Relaxed structures: P-43m Cu3NbS4(110) on F-43m CdSe(110)

2 cells of Cu3NbS4(110) on 3 of CdSe(110), with [1-10] along [1-1-2]; the film is strained by −2.9% and −2.9% in the plane and +2.1% along its normal. The learned potential PET-MAD placed the film on the substrate, for up to three pairs of terminations. DFT then relaxed up to 6 Å on each side of the interface, with the rest of the substrate held and the rest of the film rigid, and the same atoms of each slab alone.

The interface (33 Cd, 30 Cu, 10 Nb, 40 S and 33 Se atoms), relaxed in r2SCAN+rVV10:
146
Lattice="4.3211 6.1109 0 -8.6421 6.1109 0 0 0 57.6" pbc="T T F"
Se -2.155 1.693 7.225
Se -6.476 7.804 7.225
Se -2.155 7.804 7.225
Cd 0.005 0.479 7.957
Cd -4.316 6.59 7.957
Cd 0.005 6.59 7.957
Cd -2.156 3.071 9.449
Cd 2.165 3.071 9.449
Cd -2.156 9.182 9.449
Se -4.318 4.598 9.619
Se 0.003 4.598 9.619
Se -4.318 10.708 9.619
Se -2.156 1.574 11.687
Se -6.477 7.685 11.687
Se -2.156 7.685 11.687
Cd 0.005 0.041 11.775
Cd -4.316 6.152 11.775
Cd 0.005 6.152 11.775
Cd -2.16 3.055 13.881
Cd 2.16 3.055 13.881
Se -4.321 4.583 13.881
Se 0 4.583 13.881
Cd -2.16 9.166 13.881
Se -4.321 10.694 13.881
Cd 0 0 16.042
Se -2.161 1.528 16.042
Cd -4.321 6.111 16.042
Cd 0 6.111 16.042
Se -6.482 7.639 16.042
Se -2.161 7.639 16.042
Cd -2.16 3.055 18.202
Cd 2.16 3.055 18.202
Se -4.321 4.583 18.202
Se 0 4.583 18.202
Cd -2.16 9.166 18.202
Se -4.321 10.694 18.202
Cd 0 0 20.363
Se -2.16 1.528 20.363
Cd -4.321 6.111 20.363
Cd 0 6.111 20.363
Se -6.482 7.639 20.363
Se -2.161 7.639 20.363
Cd -2.16 3.055 22.523
Cd 2.16 3.055 22.523
Se -4.321 4.583 22.523
Se 0 4.583 22.523
Cd -2.16 9.166 22.523
Se -4.321 10.694 22.523
Cd -0.019 0.05 24.626
Cd -4.287 6.123 24.649
Se -2.148 1.594 24.721
Cd 0.026 6.152 24.653
Se -6.466 7.633 24.682
Se -2.15 7.672 24.706
Se -4.262 4.483 26.742
Se 0.05 4.669 26.837
Se -4.395 10.72 26.761
Cd 2.118 3.039 26.86
Cd -2.224 9.263 26.857
Cd -2.02 3.006 26.987
Cd -4.244 6.41 28.435
Cd 0.258 6.433 28.776
Cd 4.12 6.166 28.88
Se -6.536 7.508 28.959
Se -2.107 7.714 28.975
Se -2.021 1.823 29.29
S -4.205 10.167 30.537
Cu -6.066 8.923 30.715
S -0.262 5.449 31.059
Cu -3.062 8.344 31.091
S -0.693 9.386 32.508
Nb -0.946 7.059 32.556
S 1.545 3.144 32.693
Nb -5.053 10.383 32.718
S -3.24 6.74 32.813
Cu 1.135 5.38 32.855
S 3.159 6.5 32.851
Cu -2.651 8.928 33.497
S 0.028 6.466 34.604
Cu 0.054 8.782 34.615
Cu -2.158 5.919 34.719
Cu -4.364 12.015 34.727
S -2.113 3.529 34.753
S -6.401 6.548 34.78
Cu -6.212 8.827 34.764
S -4.147 9.757 34.834
Cu -1.01 2.754 36.668
S 1.168 3.531 36.665
Nb -3.171 4.276 36.662
Cu -5.331 5.809 36.668
S 3.298 6.547 36.663
S -3.154 6.587 36.665
Nb -7.492 7.331 36.662
S -1.023 9.602 36.663
S -2.105 3.518 38.571
Cu -2.128 5.829 38.63
S -6.426 6.574 38.571
Cu -6.449 8.884 38.63
Cu 0.03 8.888 38.631
Cu -4.292 11.943 38.631
S 0.058 6.575 38.691
S -4.263 9.631 38.691
S 1.138 3.492 40.598
Cu 1.151 5.809 40.603
S -3.183 6.547 40.598
S 3.328 6.587 40.601
Nb -1.01 7.331 40.597
Cu -3.171 8.864 40.603
S -0.993 9.642 40.601
Nb -5.331 10.386 40.597
S 0.056 6.574 42.506
S -4.265 9.629 42.506
S -2.103 3.52 42.626
Cu -2.131 5.832 42.566
S -6.424 6.575 42.626
Cu -6.452 8.888 42.566
Cu 0.033 8.884 42.566
Cu -4.288 11.94 42.566
Cu -1.01 2.754 44.538
S 1.168 3.531 44.536
Nb -3.171 4.276 44.532
Cu -5.331 5.809 44.538
S 3.298 6.547 44.533
S -3.154 6.587 44.536
Nb -7.492 7.331 44.532
S -1.023 9.602 44.533
S -2.096 3.519 46.431
S -6.417 6.575 46.431
Cu -2.058 5.845 46.458
Cu -6.379 8.9 46.458
Cu -0.013 8.94 46.541
Cu -4.335 11.995 46.541
S 0.075 6.632 46.615
S -4.246 9.687 46.615
S 1.099 3.439 48.331
S -3.222 6.494 48.331
Cu 1.099 5.742 48.47
S 3.262 6.564 48.481
Nb -1.01 7.34 48.539
Cu -3.222 8.798 48.47
S -1.059 9.62 48.481
Nb -5.331 10.396 48.539
Cu -2.064 5.442 49.897
Cu -6.385 8.497 49.897
S -0.072 6.244 50.39
S -4.393 9.3 50.39

The strained slab of P-43m Cu3NbS4(110) alone (30 Cu, 10 Nb and 40 S atoms), relaxed in r2SCAN+rVV10:
80
Lattice="4.3211 6.1109 0 -8.6421 6.1109 0 0 0 33.6" pbc="T T F"
S -4.503 9.555 6.872
S 0.269 6.488 7.195
Cu -6.5 8.862 7.378
Cu -3.672 8.075 8.184
Nb -0.946 7.259 8.896
S -0.788 9.604 8.907
S -3.044 6.205 8.991
Nb -5.168 10.33 9.049
Cu 1.308 5.82 9.105
S 3.47 6.497 9.077
S 1.198 3.52 9.192
Cu -2.569 9.416 10.056
S 0.082 6.595 10.905
Cu -2.074 5.856 11.046
Cu 0.008 8.891 10.963
S -2.092 3.519 11.123
S -6.406 6.564 11.117
Cu -6.441 8.872 11.058
Cu -4.313 11.947 11.066
S -4.343 9.682 11.203
Cu -1.011 2.758 13.016
S 1.166 3.536 13.014
Nb -3.172 4.28 13.01
Cu -5.332 5.813 13.016
S -3.155 6.591 13.014
S 3.297 6.551 13.011
Nb -7.493 7.335 13.01
S -1.024 9.607 13.011
S -2.106 3.523 14.919
S -6.427 6.578 14.919
Cu -2.129 5.833 14.979
S 0.056 6.58 15.039
Cu -6.45 8.889 14.979
Cu 0.028 8.892 14.979
S -4.265 9.635 15.039
Cu -4.293 11.948 14.979
S 1.136 3.496 16.946
S -3.185 6.551 16.946
S 3.327 6.591 16.949
Nb -1.012 7.335 16.945
S -0.994 9.646 16.949
Nb -5.332 10.391 16.945
Cu 1.149 5.813 16.951
Cu -3.172 8.869 16.951
Cu -2.132 5.837 18.915
S 0.054 6.578 18.855
Cu -6.453 8.892 18.915
Cu 0.032 8.889 18.914
S -4.267 9.634 18.855
Cu -4.29 11.944 18.914
S -2.104 3.524 18.974
S -6.425 6.58 18.974
Cu -1.011 2.758 20.886
S 1.166 3.536 20.884
Nb -3.172 4.28 20.881
Cu -5.332 5.813 20.886
S -3.155 6.591 20.884
S 3.297 6.551 20.881
Nb -7.493 7.335 20.881
S -1.024 9.607 20.881
S -2.098 3.524 22.78
Cu -2.059 5.849 22.807
S -6.419 6.579 22.78
Cu -6.381 8.905 22.807
Cu -0.015 8.944 22.889
Cu -4.336 11.999 22.889
S 0.074 6.636 22.963
S -4.247 9.692 22.963
S 1.098 3.443 24.679
S -3.224 6.499 24.679
Cu 1.098 5.747 24.818
S 3.261 6.568 24.83
Cu -3.223 8.802 24.818
S -1.06 9.624 24.83
Nb -1.011 7.345 24.887
Nb -5.332 10.4 24.887
Cu -2.065 5.446 26.245
Cu -6.386 8.501 26.245
S -0.073 6.248 26.738
S -4.394 9.304 26.738
